Relaxed structures from a DFT study of RhCl(PF3)2 adsorbed on Rh(111) precovered with 5.1 C2H5 per nm²

They can include metastable forms and reference structures, such as a clean host or a free molecule. Learned potentials proposed many of the starting structures, and made any amorphous part.

A slab (C16ClF6H40P2Rh101), relaxed in rev-vdW-DF2 with the first 50 atoms held:
166
Lattice="13.4753 0 0 -6.7377 11.67 0 0 0 27.5" pbc="T T F"
Rh 0 1.556 6
Rh 2.695 1.556 6
Rh 5.39 1.556 6
Rh 8.085 1.556 6
Rh 10.78 1.556 6
Rh -1.347 3.89 6
Rh 1.348 3.89 6
Rh 4.043 3.89 6
Rh 6.738 3.89 6
Rh 9.433 3.89 6
Rh -2.695 6.224 6
Rh 0 6.224 6
Rh 2.695 6.224 6
Rh 5.39 6.224 6
Rh 8.085 6.224 6
Rh -4.043 8.558 6
Rh -1.347 8.558 6
Rh 1.348 8.558 6
Rh 4.043 8.558 6
Rh 6.738 8.558 6
Rh -5.39 10.892 6
Rh -2.695 10.892 6
Rh 0 10.892 6
Rh 2.695 10.892 6
Rh 5.39 10.892 6
Rh 1.348 0.778 8.2
Rh 4.043 0.778 8.2
Rh 6.738 0.778 8.2
Rh 9.433 0.778 8.2
Rh 12.128 0.778 8.2
Rh 0 3.112 8.2
Rh 2.695 3.112 8.2
Rh 5.39 3.112 8.2
Rh 8.085 3.112 8.2
Rh 10.78 3.112 8.2
Rh -1.347 5.446 8.2
Rh 1.348 5.446 8.2
Rh 4.043 5.446 8.2
Rh 6.738 5.446 8.2
Rh 9.433 5.446 8.2
Rh -2.695 7.78 8.2
Rh 0 7.78 8.2
Rh 2.695 7.78 8.2
Rh 5.39 7.78 8.2
Rh 8.085 7.78 8.2
Rh -4.043 10.114 8.2
Rh -1.347 10.114 8.2
Rh 1.348 10.114 8.2
Rh 4.043 10.114 8.2
Rh 6.738 10.114 8.2
Rh 5.387 0.005 10.372
Rh 8.083 0.005 10.367
Rh 10.759 -0.001 10.369
Rh -1.339 2.33 10.401
Rh 1.344 2.333 10.374
Rh 6.746 2.333 10.36
Rh 9.43 2.328 10.362
Rh 4.034 2.35 10.367
Rh -2.683 4.662 10.357
Rh -0.002 4.668 10.368
Rh 2.691 4.67 10.383
Rh 5.379 4.665 10.37
Rh 8.085 4.679 10.363
Rh -1.344 7.011 10.357
Rh 1.354 6.993 10.38
Rh 4.038 6.991 10.369
Rh 6.741 6.99 10.377
Rh 9.43 6.997 10.37
Rh -2.69 9.347 10.384
Rh 0.005 9.335 10.372
Rh 2.684 9.32 10.356
Rh 5.393 9.323 10.374
Rh 8.087 9.321 10.387
Rh -4.035 11.666 10.368
Rh 6.733 11.666 10.369
Rh 10.765 1.542 12.513
Rh 2.673 1.552 12.508
Rh 5.39 1.571 12.509
Rh 1.344 3.899 12.519
Rh 6.76 3.908 12.495
Rh 9.433 3.882 12.495
Rh -2.685 6.188 12.488
Rh 0.001 6.237 12.514
Rh 5.397 6.223 12.527
Rh 4.063 8.532 12.515
Rh -4.036 8.566 12.548
Rh -5.426 10.836 12.533
Rh -0.039 10.904 12.501
Rh 2.699 10.881 12.538
Rh 5.382 10.877 12.541
Rh -0.002 1.558 12.601
Rh -1.375 8.543 12.592
Rh 1.347 8.591 12.609
Rh 6.725 8.554 12.609
Rh 8.085 1.573 12.666
Rh -1.351 3.895 12.682
Rh 4.042 3.884 12.682
Rh 2.696 6.221 12.652
Rh 8.088 6.221 12.671
Rh -2.685 10.946 12.674
C 1.957 9.54 14.392
H 2.571 10.523 14.351
H 5.027 2.207 14.494
C -2.18 8.427 14.504
H -3.293 8.592 14.512
H 3.031 0.828 14.563
C 4.568 3.228 14.604
C 7.956 1.471 14.749
C 8.371 6.183 14.745
C 2.407 6.263 14.732
C -3.181 11.52 14.65
C -1.605 3.715 14.762
H 2.7 8.841 14.796
Rh 6.618 10.305 14.761
H -3.985 10.793 14.845
Cl 0.347 1.069 14.876
H 6.927 1.134 14.936
H 11.616 2.656 14.93
H 5.407 3.876 14.904
H 8.959 5.275 14.949
H -2.237 6.28 14.908
H 1.581 6.966 14.924
H -1.77 9.341 14.939
H 8.637 0.661 15.026
H -2.493 4.318 15.007
H 2.042 5.256 14.969
H 9.005 7.051 14.954
H 0.092 10.493 15.004
H 4.122 7.553 15.197
H 7.592 3.55 15.282
C -1.838 7.216 15.335
H 2.624 2.598 15.423
H 9.302 3.057 15.379
H 0.488 3.557 15.355
H 6.465 5.367 15.412
H 4.411 5.834 15.44
H -0.748 7.098 15.418
H 6.533 7.139 15.401
C 0.861 9.813 15.406
C 8.267 2.721 15.536
H -0.177 5.194 15.487
C 3.647 6.615 15.526
C -0.415 4.132 15.602
C 7.12 6.229 15.592
H 5.337 0.614 15.71
C 3.524 3.161 15.707
H 0.366 8.878 15.705
F 10.655 0.149 15.826
C -2.249 11.6 15.847
H 3.206 4.16 16.026
H -1.846 10.624 16.148
P 4.965 10.668 16.146
H 1.274 10.283 16.317
H -2.25 7.306 16.358
P 7.807 9.64 16.494
H 8.152 2.525 16.621
H 3.956 2.668 16.597
H 3.405 6.736 16.601
F -4.331 8.773 16.558
H 3.91 0.3 16.712
H -0.628 3.951 16.674
H 7.386 6.214 16.667
F 3.944 9.612 16.753
F -5.142 10.809 17.433
F 5.416 11.278 17.543
F 7.041 8.82 17.622

A slab (C16ClF6H40P2Rh101), relaxed in rev-vdW-DF2 with the first 50 atoms held:
166
Lattice="13.4753 0 0 -6.7377 11.67 0 0 0 27.5" pbc="T T F"
Rh 0 1.556 6
Rh 2.695 1.556 6
Rh 5.39 1.556 6
Rh 8.085 1.556 6
Rh 10.78 1.556 6
Rh -1.347 3.89 6
Rh 1.348 3.89 6
Rh 4.043 3.89 6
Rh 6.738 3.89 6
Rh 9.433 3.89 6
Rh -2.695 6.224 6
Rh 0 6.224 6
Rh 2.695 6.224 6
Rh 5.39 6.224 6
Rh 8.085 6.224 6
Rh -4.043 8.558 6
Rh -1.347 8.558 6
Rh 1.348 8.558 6
Rh 4.043 8.558 6
Rh 6.738 8.558 6
Rh -5.39 10.892 6
Rh -2.695 10.892 6
Rh 0 10.892 6
Rh 2.695 10.892 6
Rh 5.39 10.892 6
Rh 1.348 0.778 8.2
Rh 4.043 0.778 8.2
Rh 6.738 0.778 8.2
Rh 9.433 0.778 8.2
Rh 12.128 0.778 8.2
Rh 0 3.112 8.2
Rh 2.695 3.112 8.2
Rh 5.39 3.112 8.2
Rh 8.085 3.112 8.2
Rh 10.78 3.112 8.2
Rh -1.347 5.446 8.2
Rh 1.348 5.446 8.2
Rh 4.043 5.446 8.2
Rh 6.738 5.446 8.2
Rh 9.433 5.446 8.2
Rh -2.695 7.78 8.2
Rh 0 7.78 8.2
Rh 2.695 7.78 8.2
Rh 5.39 7.78 8.2
Rh 8.085 7.78 8.2
Rh -4.043 10.114 8.2
Rh -1.347 10.114 8.2
Rh 1.348 10.114 8.2
Rh 4.043 10.114 8.2
Rh 6.738 10.114 8.2
Rh -1.345 7.011 10.349
Rh -0.003 0.003 10.377
Rh 2.705 0.009 10.367
Rh 8.078 0.006 10.372
Rh 10.769 0.003 10.358
Rh -1.333 2.334 10.399
Rh 1.343 2.338 10.362
Rh 4.042 2.343 10.366
Rh 6.743 2.329 10.364
Rh 9.431 2.333 10.363
Rh -2.691 4.669 10.381
Rh -0.002 4.666 10.368
Rh 2.7 4.676 10.385
Rh 5.383 4.668 10.363
Rh 8.08 4.678 10.368
Rh 1.35 6.998 10.372
Rh 4.034 7 10.362
Rh 6.737 6.995 10.38
Rh 9.424 6.996 10.361
Rh -2.693 9.341 10.376
Rh -0.002 9.326 10.364
Rh 2.686 9.333 10.364
Rh 5.383 9.333 10.403
Rh 8.085 9.329 10.371
Rh -1.35 11.661 10.38
Rh 2.7 1.549 12.499
Rh 5.391 1.555 12.508
Rh 10.777 1.555 12.514
Rh 1.341 3.929 12.508
Rh 6.72 3.894 12.511
Rh 9.422 3.884 12.503
Rh -2.676 6.19 12.506
Rh 0.023 6.218 12.515
Rh 5.406 6.213 12.507
Rh -4.084 8.575 12.508
Rh -5.405 10.852 12.528
Rh -0.03 10.872 12.54
Rh 2.73 10.93 12.516
Rh 0.007 1.575 12.604
Rh 8.077 1.587 12.648
Rh 2.707 6.275 12.648
Rh -1.402 8.503 12.601
Rh 1.308 8.603 12.583
Rh 4.044 8.564 12.561
Rh 6.723 8.573 12.612
Rh 5.392 10.892 12.58
Rh -1.351 3.894 12.68
Rh 4.027 3.876 12.672
Rh 8.066 6.211 12.666
Rh -2.709 10.925 12.66
H -2.595 6.591 14.313
C -2.296 7.707 14.336
C 0.804 9.689 14.334
H -0.052 10.475 14.349
C 3.446 6.958 14.491
H 3.802 8.04 14.487
H -3.275 8.224 14.477
H 3.087 2.308 14.627
C 3.337 3.393 14.601
H 2.545 11.018 14.609
C 7.815 1.89 14.705
H 2.37 3.924 14.698
H 4.372 6.382 14.676
C -2.917 11.171 14.739
H 6.903 2.497 14.83
C -1.498 3.969 14.774
C 8.233 6.186 14.754
Rh 6.769 10.346 14.774
Cl 0.419 1.17 14.896
H 0.299 8.873 14.859
H -3.925 11.594 14.857
H 5.139 1.233 14.953
H 9.182 3.545 15.012
H -2.395 4.568 14.992
H 0.081 5.452 15.038
H 9.126 5.583 14.979
H 8.458 7.231 14.989
H 7.598 0.888 15.095
H 11.777 2.93 15.069
H -2.935 10.138 15.098
C 1.947 10.235 15.142
H 6.699 4.711 15.213
H 9.903 1.95 15.315
C 8.981 2.536 15.412
H 2.632 9.437 15.437
C 4.829 0.329 15.507
H 0.537 3.795 15.501
C -0.29 4.519 15.496
C 7.044 5.702 15.545
H 6.2 6.404 15.466
H -0.562 7.311 15.616
H 1.577 7.369 15.55
C 2.5 6.79 15.672
C -1.547 7.792 15.666
H 5.185 3.203 15.763
C 4.218 3.722 15.795
H 2.218 5.737 15.806
H -0.993 11.442 15.751
H 4.418 4.795 15.889
H -1.424 8.836 15.99
F 10.849 0.034 16.144
H 1.6 10.739 16.065
P 5.228 10.592 16.3
P -5.456 9.612 16.429
H 4.39 0.676 16.462
H 8.77 2.657 16.494
H -2.121 7.276 16.455
F -4.124 8.732 16.477
H -0.536 4.747 16.553
H 7.301 5.619 16.619
H 2.991 7.122 16.605
H 3.707 3.4 16.723
F 4.33 9.424 16.905
F -4.923 10.729 17.427
F 7.258 8.717 17.508
F 5.745 11.137 17.703

A slab (C16ClF6H40P2Rh101), relaxed in rev-vdW-DF2 with the first 50 atoms held:
166
Lattice="13.4753 0 0 -6.7377 11.67 0 0 0 27.5" pbc="T T F"
Rh 0 1.556 6
Rh 2.695 1.556 6
Rh 5.39 1.556 6
Rh 8.085 1.556 6
Rh 10.78 1.556 6
Rh -1.347 3.89 6
Rh 1.348 3.89 6
Rh 4.043 3.89 6
Rh 6.738 3.89 6
Rh 9.433 3.89 6
Rh -2.695 6.224 6
Rh 0 6.224 6
Rh 2.695 6.224 6
Rh 5.39 6.224 6
Rh 8.085 6.224 6
Rh -4.043 8.558 6
Rh -1.347 8.558 6
Rh 1.348 8.558 6
Rh 4.043 8.558 6
Rh 6.738 8.558 6
Rh -5.39 10.892 6
Rh -2.695 10.892 6
Rh 0 10.892 6
Rh 2.695 10.892 6
Rh 5.39 10.892 6
Rh 1.348 0.778 8.2
Rh 4.043 0.778 8.2
Rh 6.738 0.778 8.2
Rh 9.433 0.778 8.2
Rh 12.128 0.778 8.2
Rh 0 3.112 8.2
Rh 2.695 3.112 8.2
Rh 5.39 3.112 8.2
Rh 8.085 3.112 8.2
Rh 10.78 3.112 8.2
Rh -1.347 5.446 8.2
Rh 1.348 5.446 8.2
Rh 4.043 5.446 8.2
Rh 6.738 5.446 8.2
Rh 9.433 5.446 8.2
Rh -2.695 7.78 8.2
Rh 0 7.78 8.2
Rh 2.695 7.78 8.2
Rh 5.39 7.78 8.2
Rh 8.085 7.78 8.2
Rh -4.043 10.114 8.2
Rh -1.347 10.114 8.2
Rh 1.348 10.114 8.2
Rh 4.043 10.114 8.2
Rh 6.738 10.114 8.2
Rh 2.7 0.004 10.365
Rh 8.081 0.005 10.365
Rh 10.758 0.002 10.37
Rh 13.469 0.001 10.37
Rh -1.342 2.333 10.399
Rh 1.339 2.338 10.369
Rh 4.036 2.349 10.364
Rh 6.744 2.332 10.361
Rh 9.427 2.329 10.364
Rh -2.688 4.662 10.36
Rh -0.004 4.672 10.373
Rh 2.696 4.674 10.387
Rh 5.382 4.663 10.366
Rh 8.082 4.678 10.368
Rh -1.344 7.012 10.361
Rh 1.351 6.999 10.382
Rh 4.036 6.991 10.362
Rh 6.741 6.988 10.375
Rh 9.43 6.999 10.365
Rh -2.689 9.344 10.385
Rh 0.002 9.332 10.373
Rh 2.684 9.323 10.358
Rh 5.388 9.328 10.38
Rh 8.086 9.325 10.379
Rh -1.352 11.666 10.363
Rh 10.768 1.546 12.513
Rh 2.689 1.56 12.495
Rh 5.4 1.573 12.503
Rh 1.331 3.929 12.516
Rh 6.731 3.89 12.514
Rh 9.425 3.887 12.499
Rh -2.684 6.196 12.49
Rh 0.013 6.247 12.528
Rh 5.412 6.205 12.506
Rh 4.072 8.54 12.521
Rh -4.041 8.564 12.537
Rh -5.424 10.844 12.53
Rh -0.051 10.912 12.505
Rh 2.699 10.887 12.537
Rh 5.386 10.885 12.546
Rh 0.001 1.569 12.604
Rh -1.375 8.548 12.615
Rh 1.333 8.6 12.618
Rh 6.73 8.562 12.601
Rh -2.709 10.957 12.646
Rh 8.081 1.583 12.664
Rh -1.361 3.897 12.675
Rh 4.027 3.873 12.69
Rh 2.716 6.245 12.659
Rh 8.092 6.229 12.66
H 2.555 10.579 14.329
C 1.863 9.642 14.376
H -3.266 8.548 14.509
C -2.148 8.459 14.547
H 2.649 0.471 14.604
C 3.425 6.72 14.58
H 3.882 7.741 14.58
C -3.235 11.442 14.636
H 3.155 2.348 14.67
C 3.455 3.411 14.668
H 4.278 6.046 14.75
C 8.303 6.283 14.742
C 8.03 1.575 14.753
C -1.604 3.786 14.759
H 2.529 3.985 14.831
Rh 6.649 10.301 14.758
H -0.003 10.687 14.812
Cl 0.254 1.089 14.9
H 2.533 8.934 14.867
H -3.661 10.482 14.948
H 8.785 0.833 15.035
H 7.037 1.181 15.001
H 11.604 2.741 14.981
H -2.479 4.415 14.982
H 8.934 5.417 14.99
H -2.169 6.326 14.974
H 8.875 7.191 14.96
H -1.809 9.397 14.997
H 5.109 1.118 15.247
H 9.286 3.279 15.238
H 7.545 3.651 15.177
H -0.042 5.225 15.239
H 6.38 5.402 15.232
H 6.414 7.178 15.338
C 0.744 10.041 15.312
C -1.783 7.267 15.396
C 8.282 2.885 15.456
H 0.443 3.532 15.456
C 7.002 6.263 15.512
H -0.693 7.163 15.49
H 1.516 7.202 15.54
C 4.517 0.278 15.638
H 5.425 3.199 15.606
C -0.395 4.234 15.554
C 2.418 6.599 15.713
H 0.219 9.154 15.69
C 4.441 3.645 15.802
H 2.096 5.561 15.861
F 3.859 11.595 15.894
H 4.589 4.708 16.024
H -1.526 11.168 15.974
P 4.979 10.497 16.149
H 1.129 10.61 16.178
H -2.205 7.367 16.414
H 3.99 0.645 16.539
P 7.87 9.672 16.491
H 8.219 2.752 16.555
H -0.646 4.298 16.632
H 7.196 6.188 16.601
F -4.247 8.839 16.591
H 4.048 3.18 16.726
H 2.875 6.939 16.661
F 4.027 9.328 16.662
F -5.128 10.861 17.43
F 7.117 8.824 17.609
F 5.364 11.042 17.592

A slab (C16ClF6H40P2Rh101), relaxed in rev-vdW-DF2 with the first 50 atoms held:
166
Lattice="13.4753 0 0 -6.7377 11.67 0 0 0 27.5" pbc="T T F"
Rh 0 1.556 6
Rh 2.695 1.556 6
Rh 5.39 1.556 6
Rh 8.085 1.556 6
Rh 10.78 1.556 6
Rh -1.347 3.89 6
Rh 1.348 3.89 6
Rh 4.043 3.89 6
Rh 6.738 3.89 6
Rh 9.433 3.89 6
Rh -2.695 6.224 6
Rh 0 6.224 6
Rh 2.695 6.224 6
Rh 5.39 6.224 6
Rh 8.085 6.224 6
Rh -4.043 8.558 6
Rh -1.347 8.558 6
Rh 1.348 8.558 6
Rh 4.043 8.558 6
Rh 6.738 8.558 6
Rh -5.39 10.892 6
Rh -2.695 10.892 6
Rh 0 10.892 6
Rh 2.695 10.892 6
Rh 5.39 10.892 6
Rh 1.348 0.778 8.2
Rh 4.043 0.778 8.2
Rh 6.738 0.778 8.2
Rh 9.433 0.778 8.2
Rh 12.128 0.778 8.2
Rh 0 3.112 8.2
Rh 2.695 3.112 8.2
Rh 5.39 3.112 8.2
Rh 8.085 3.112 8.2
Rh 10.78 3.112 8.2
Rh -1.347 5.446 8.2
Rh 1.348 5.446 8.2
Rh 4.043 5.446 8.2
Rh 6.738 5.446 8.2
Rh 9.433 5.446 8.2
Rh -2.695 7.78 8.2
Rh 0 7.78 8.2
Rh 2.695 7.78 8.2
Rh 5.39 7.78 8.2
Rh 8.085 7.78 8.2
Rh -4.043 10.114 8.2
Rh -1.347 10.114 8.2
Rh 1.348 10.114 8.2
Rh 4.043 10.114 8.2
Rh 6.738 10.114 8.2
Rh 4.054 2.334 10.342
Rh 10.784 0.009 10.365
Rh -1.341 2.331 10.391
Rh 1.358 2.337 10.366
Rh 6.725 2.333 10.391
Rh 9.439 2.326 10.353
Rh -2.699 4.678 10.379
Rh 0.02 4.653 10.377
Rh 2.706 4.676 10.393
Rh 5.393 4.669 10.391
Rh 8.076 4.666 10.359
Rh -4.039 7.016 10.389
Rh -1.354 6.998 10.39
Rh 1.344 7.011 10.366
Rh 4.059 6.992 10.363
Rh 6.742 6.999 10.364
Rh -5.378 9.332 10.382
Rh -2.699 9.344 10.405
Rh -0.001 9.331 10.379
Rh 2.694 9.332 10.352
Rh 5.396 9.338 10.352
Rh -6.721 11.666 10.351
Rh -4.038 11.658 10.358
Rh -1.335 11.655 10.38
Rh 1.34 11.662 10.354
Rh 2.677 1.585 12.447
Rh 8.094 1.52 12.49
Rh 5.433 1.555 12.545
Rh -1.355 3.883 12.509
Rh 9.428 3.879 12.5
Rh -0.008 6.227 12.512
Rh 2.706 6.223 12.522
Rh 8.086 6.24 12.51
Rh -1.34 8.543 12.528
Rh 4.086 8.574 12.498
Rh 6.748 8.553 12.513
Rh 2.699 10.91 12.501
Rh 5.359 10.89 12.508
Rh -0.021 1.546 12.555
Rh 4.077 3.894 12.568
Rh 6.764 3.875 12.625
Rh 1.411 8.559 12.617
Rh -5.45 10.91 12.627
Rh -2.699 10.889 12.559
Rh 10.762 1.567 12.681
Rh -2.731 6.18 12.694
Rh 5.416 6.225 12.674
Rh -4.04 8.6 12.691
Rh 0.032 10.836 12.664
Rh 1.363 3.904 12.771
C 0.568 0.138 14.418
H 0.326 1.263 14.431
Cl 4.275 0.698 14.522
H 8.563 3.431 14.543
H 2.426 6.854 14.464
C 2.114 7.935 14.494
C 7.514 3.804 14.578
H -1.717 4.737 14.65
H 5.227 11.089 14.63
C 10.821 1.909 14.75
C -2.378 5.625 14.717
H 4.158 8.761 14.682
Rh 2.843 2.709 14.792
F 0.341 5.725 14.841
C 5.255 6.159 14.769
C -3.85 8.472 14.785
C 0.257 10.719 14.752
H 10.612 2.98 14.875
H 7.57 4.863 14.86
H 9.013 7.572 14.915
H -2.798 8.191 14.906
H 1.322 10.526 14.912
H 1.526 0.142 14.967
P 1.307 4.338 15.021
H 5.361 5.099 15.022
H 4.219 6.43 14.996
H -1.723 6.476 14.952
H -0.637 8.737 15.048
H 6.79 0.079 15.073
H 11.863 1.761 15.064
H 1.172 7.905 15.058
H 6.176 8.079 15.249
C 3.192 8.697 15.237
C 6.203 11.092 15.177
H 8.82 1.205 15.256
H 6.816 1.923 15.441
H 7.268 6.7 15.426
H 6.454 10.046 15.381
H 10.095 0.012 15.541
C -0.609 9.738 15.517
H 2.889 9.726 15.468
C 9.863 1.085 15.582
C 6.731 3.005 15.598
H 5.661 3.252 15.557
C 6.224 7.021 15.55
H -1.642 10.09 15.607
H -3.743 10.472 15.693
H 9.641 4.418 15.843
C -4.227 9.497 15.831
F 0.165 3.661 15.927
C 10.14 5.393 15.872
H -5.307 9.653 15.898
H 9.368 6.164 15.983
H 5.986 11.592 16.14
F 2.048 5.22 16.18
H 3.432 8.192 16.192
H -0.217 9.597 16.543
H 9.915 1.392 16.645
H 7.089 3.23 16.621
H 5.994 6.97 16.633
H -2.737 5.414 16.803
H -3.897 9.118 16.818
P 3.385 2.842 16.916
F 4.267 1.67 17.527
F 4.205 4.049 17.534
F 2.237 2.813 18.006

A slab (C16ClF6H40P2Rh101), relaxed in rev-vdW-DF2 with the first 50 atoms held:
166
Lattice="13.4753 0 0 -6.7377 11.67 0 0 0 27.5" pbc="T T F"
Rh 0 1.556 6
Rh 2.695 1.556 6
Rh 5.39 1.556 6
Rh 8.085 1.556 6
Rh 10.78 1.556 6
Rh -1.347 3.89 6
Rh 1.348 3.89 6
Rh 4.043 3.89 6
Rh 6.738 3.89 6
Rh 9.433 3.89 6
Rh -2.695 6.224 6
Rh 0 6.224 6
Rh 2.695 6.224 6
Rh 5.39 6.224 6
Rh 8.085 6.224 6
Rh -4.043 8.558 6
Rh -1.347 8.558 6
Rh 1.348 8.558 6
Rh 4.043 8.558 6
Rh 6.738 8.558 6
Rh -5.39 10.892 6
Rh -2.695 10.892 6
Rh 0 10.892 6
Rh 2.695 10.892 6
Rh 5.39 10.892 6
Rh 1.348 0.778 8.2
Rh 4.043 0.778 8.2
Rh 6.738 0.778 8.2
Rh 9.433 0.778 8.2
Rh 12.128 0.778 8.2
Rh 0 3.112 8.2
Rh 2.695 3.112 8.2
Rh 5.39 3.112 8.2
Rh 8.085 3.112 8.2
Rh 10.78 3.112 8.2
Rh -1.347 5.446 8.2
Rh 1.348 5.446 8.2
Rh 4.043 5.446 8.2
Rh 6.738 5.446 8.2
Rh 9.433 5.446 8.2
Rh -2.695 7.78 8.2
Rh 0 7.78 8.2
Rh 2.695 7.78 8.2
Rh 5.39 7.78 8.2
Rh 8.085 7.78 8.2
Rh -4.043 10.114 8.2
Rh -1.347 10.114 8.2
Rh 1.348 10.114 8.2
Rh 4.043 10.114 8.2
Rh 6.738 10.114 8.2
Rh -1.348 11.665 10.344
Rh 2.682 0.009 10.395
Rh 8.095 0.003 10.367
Rh -1.347 2.337 10.373
Rh 1.345 2.334 10.355
Rh 4.046 2.345 10.36
Rh 6.754 2.329 10.359
Rh 9.431 2.328 10.364
Rh -2.689 4.666 10.366
Rh -0.008 4.667 10.369
Rh 2.696 4.673 10.378
Rh 5.385 4.662 10.363
Rh 8.086 4.677 10.364
Rh -1.351 7.011 10.369
Rh 1.353 6.99 10.37
Rh 4.04 6.993 10.372
Rh 6.74 6.992 10.377
Rh 9.424 7.01 10.405
Rh -5.391 9.343 10.364
Rh -2.691 9.328 10.367
Rh -0.002 9.327 10.37
Rh 2.696 9.334 10.353
Rh 5.392 9.333 10.375
Rh 4.063 11.664 10.366
Rh 6.737 11.665 10.386
Rh 0.002 1.541 12.527
Rh 5.417 1.537 12.498
Rh 10.784 1.538 12.507
Rh 1.304 3.916 12.497
Rh 6.722 3.875 12.506
Rh 9.424 3.874 12.499
Rh -2.69 6.217 12.512
Rh -0.01 6.218 12.523
Rh 5.382 6.189 12.527
Rh 6.717 8.519 12.514
Rh 1.356 8.554 12.507
Rh 4.045 8.556 12.524
Rh -2.65 10.904 12.497
Rh 0.014 10.89 12.514
Rh 2.706 10.886 12.512
Rh 2.708 1.553 12.555
Rh 4.017 3.857 12.623
Rh -4.046 8.547 12.575
Rh -5.363 10.851 12.626
Rh 8.083 1.543 12.668
Rh -1.361 3.866 12.694
Rh 2.706 6.249 12.692
Rh 8.075 6.19 12.696
Rh -1.324 8.555 12.666
Rh 5.396 10.877 12.682
H 2.724 2.008 14.402
C 3.299 3.01 14.425
H -4.186 8.993 14.46
C -4.79 9.974 14.463
C -1.077 8.635 14.745
C 7.948 1.679 14.753
C -1.656 3.683 14.763
H 2.53 3.71 14.791
C 8.327 5.856 14.766
C 2.806 6.364 14.784
C 5.447 10.848 14.782
H 7.347 2.584 14.946
H 10.983 2.976 14.906
H 8.491 4.77 14.886
H -0.164 6.651 14.935
H -0.188 9.264 14.923
H 7.732 9.663 14.919
H -3.074 11.266 14.945
H 9.26 6.391 15.008
H 3.756 8.316 15.016
H 5.634 9.792 15.044
H 6.337 0.243 15.122
H 8.978 1.88 15.087
H 5.134 2.068 15.141
H -2.006 4.677 15.085
H 1.913 5.82 15.134
H 3.699 5.778 15.057
H 1.978 8.358 15.144
H -1.957 9.177 15.125
H 6.334 11.438 15.063
H -0.052 2.264 15.208
H 3.299 10.831 15.151
H 10.787 0.77 15.274
H 6.209 5.857 15.292
H 1.23 11.237 15.303
H -1.889 6.727 15.392
C -0.941 7.284 15.413
C 2.872 7.755 15.381
C -4.041 10.938 15.376
C 7.362 0.472 15.463
C 4.405 2.83 15.454
H 0.384 3.972 15.474
H 7.032 7.441 15.54
C 4.206 11.369 15.473
H 2.093 0.171 15.559
C -0.437 3.243 15.551
H 4.952 3.771 15.613
C 7.153 6.35 15.584
H 3.988 2.515 16.43
H -3.828 10.466 16.351
H -0.651 7.4 16.475
H 2.956 7.709 16.486
H 7.31 0.644 16.556
H -0.687 3.138 16.626
H 4.287 11.245 16.572
H 7.158 6.125 16.723
F 6.799 3.339 17.412
Cl -3.983 8.044 17.358
Rh 8.827 5.832 17.622
F 9.048 2.589 17.742
P 8.147 3.847 18.059
F -1.587 5.974 18.486
P -3.046 5.718 19.001
F 7.818 3.477 19.556
F 10.697 4.371 19.772
F -3.041 6.69 20.227
